Relaxed structures: CF on Mo0.25W0.75Te2

In the stack, the two sheets are strained by up to about 3% to share a cell.

The stack (C50F50Mo3Te24W9), relaxed in r2SCAN+rVV10:
136
Lattice="12.5786 0 0 -6.2893 10.8934 0 0 0 24.137" pbc="T T F"
Te 2.097 0 7.03
Te 8.386 0 7.034
Te -1.048 1.816 7.03
Te 5.241 1.815 7.03
Te 2.097 3.631 7.034
Te 8.387 3.631 7.03
Te -1.049 5.446 7.03
Te 5.241 5.447 7.03
Te -4.193 7.262 7.034
Te 2.097 7.262 7.03
Te -1.048 9.079 7.03
Te 5.241 9.078 7.03
Mo 0 0 8.799
W 6.284 0 8.799
W 3.148 1.81 8.799
W 9.437 1.821 8.799
W -0.006 3.631 8.799
Mo 6.289 3.631 8.798
W -3.142 5.442 8.8
W 3.148 5.452 8.799
Mo 0 7.262 8.799
W 6.283 7.262 8.799
W -3.142 9.083 8.799
W 3.148 9.073 8.799
Te 2.097 0.001 10.567
Te 8.385 0 10.563
Te -1.048 1.816 10.568
Te 5.241 1.816 10.566
Te 2.097 3.631 10.562
Te 8.386 3.631 10.567
Te -1.048 5.446 10.568
Te 5.241 5.446 10.566
Te -4.193 7.262 10.564
Te 2.097 7.262 10.568
Te -1.048 9.079 10.567
Te 5.241 9.077 10.568
F 0.311 1.622 13.896
F 2.826 1.623 13.895
F 5.342 1.622 13.9
F 7.858 1.623 13.895
F 10.373 1.622 13.897
F -0.947 3.801 13.896
F 1.568 3.801 13.899
F 4.084 3.801 13.895
F 6.6 3.801 13.895
F 9.116 3.801 13.898
F -2.206 5.98 13.896
F 0.311 5.98 13.896
F 2.827 5.98 13.896
F 5.342 5.981 13.899
F 7.857 5.979 13.896
F -3.463 8.159 13.897
F -0.947 8.158 13.897
F 1.568 8.159 13.897
F 4.084 8.158 13.896
F 6.6 8.158 13.895
F -4.722 10.337 13.898
F -2.205 10.338 13.895
F 0.31 10.337 13.895
F 2.827 10.337 13.897
F 5.342 10.338 13.896
C 0.31 1.622 15.275
C 2.826 1.622 15.275
C 5.341 1.622 15.278
C 7.857 1.622 15.275
C 10.372 1.622 15.276
C -0.948 3.801 15.275
C 1.567 3.801 15.278
C 4.084 3.801 15.275
C 6.599 3.801 15.275
C 9.115 3.801 15.277
C -2.206 5.98 15.276
C 0.31 5.98 15.275
C 2.826 5.98 15.275
C 5.341 5.98 15.278
C 7.857 5.979 15.275
C -3.463 8.159 15.276
C -0.948 8.158 15.277
C 1.568 8.159 15.276
C 4.083 8.158 15.275
C 6.599 8.158 15.275
C -4.722 10.337 15.277
C -2.206 10.337 15.275
C 0.31 10.337 15.275
C 2.826 10.337 15.277
C 5.341 10.337 15.276
C 0.31 0.17 15.763
C 2.825 0.17 15.762
C 5.341 0.17 15.763
C 7.857 0.17 15.762
C 10.373 0.17 15.763
C -0.948 2.348 15.762
C 1.568 2.349 15.763
C 4.083 2.349 15.763
C 6.599 2.349 15.763
C 9.115 2.349 15.763
C -2.206 4.527 15.763
C 0.31 4.527 15.763
C 2.825 4.527 15.763
C 5.341 4.527 15.762
C 7.857 4.527 15.763
C -3.464 6.706 15.762
C -0.948 6.706 15.763
C 1.568 6.706 15.762
C 4.083 6.706 15.763
C 6.599 6.706 15.763
C -4.722 8.885 15.763
C -2.206 8.885 15.763
C 0.31 8.885 15.763
C 2.825 8.885 15.763
C 5.341 8.885 15.762
F 0.309 0.17 17.14
F 2.826 0.17 17.139
F 5.341 0.169 17.139
F 7.857 0.17 17.139
F 10.373 0.17 17.14
F -0.948 2.349 17.139
F 1.568 2.348 17.139
F 4.083 2.349 17.139
F 6.6 2.349 17.139
F 9.115 2.348 17.139
F -2.206 4.527 17.139
F 0.309 4.528 17.139
F 2.826 4.527 17.139
F 5.341 4.527 17.139
F 7.857 4.527 17.139
F -3.464 6.706 17.139
F -0.948 6.706 17.139
F 1.568 6.706 17.139
F 4.083 6.706 17.139
F 6.599 6.706 17.14
F -4.722 8.884 17.139
F -2.206 8.885 17.139
F 0.31 8.885 17.139
F 2.826 8.884 17.139
F 5.341 8.885 17.139
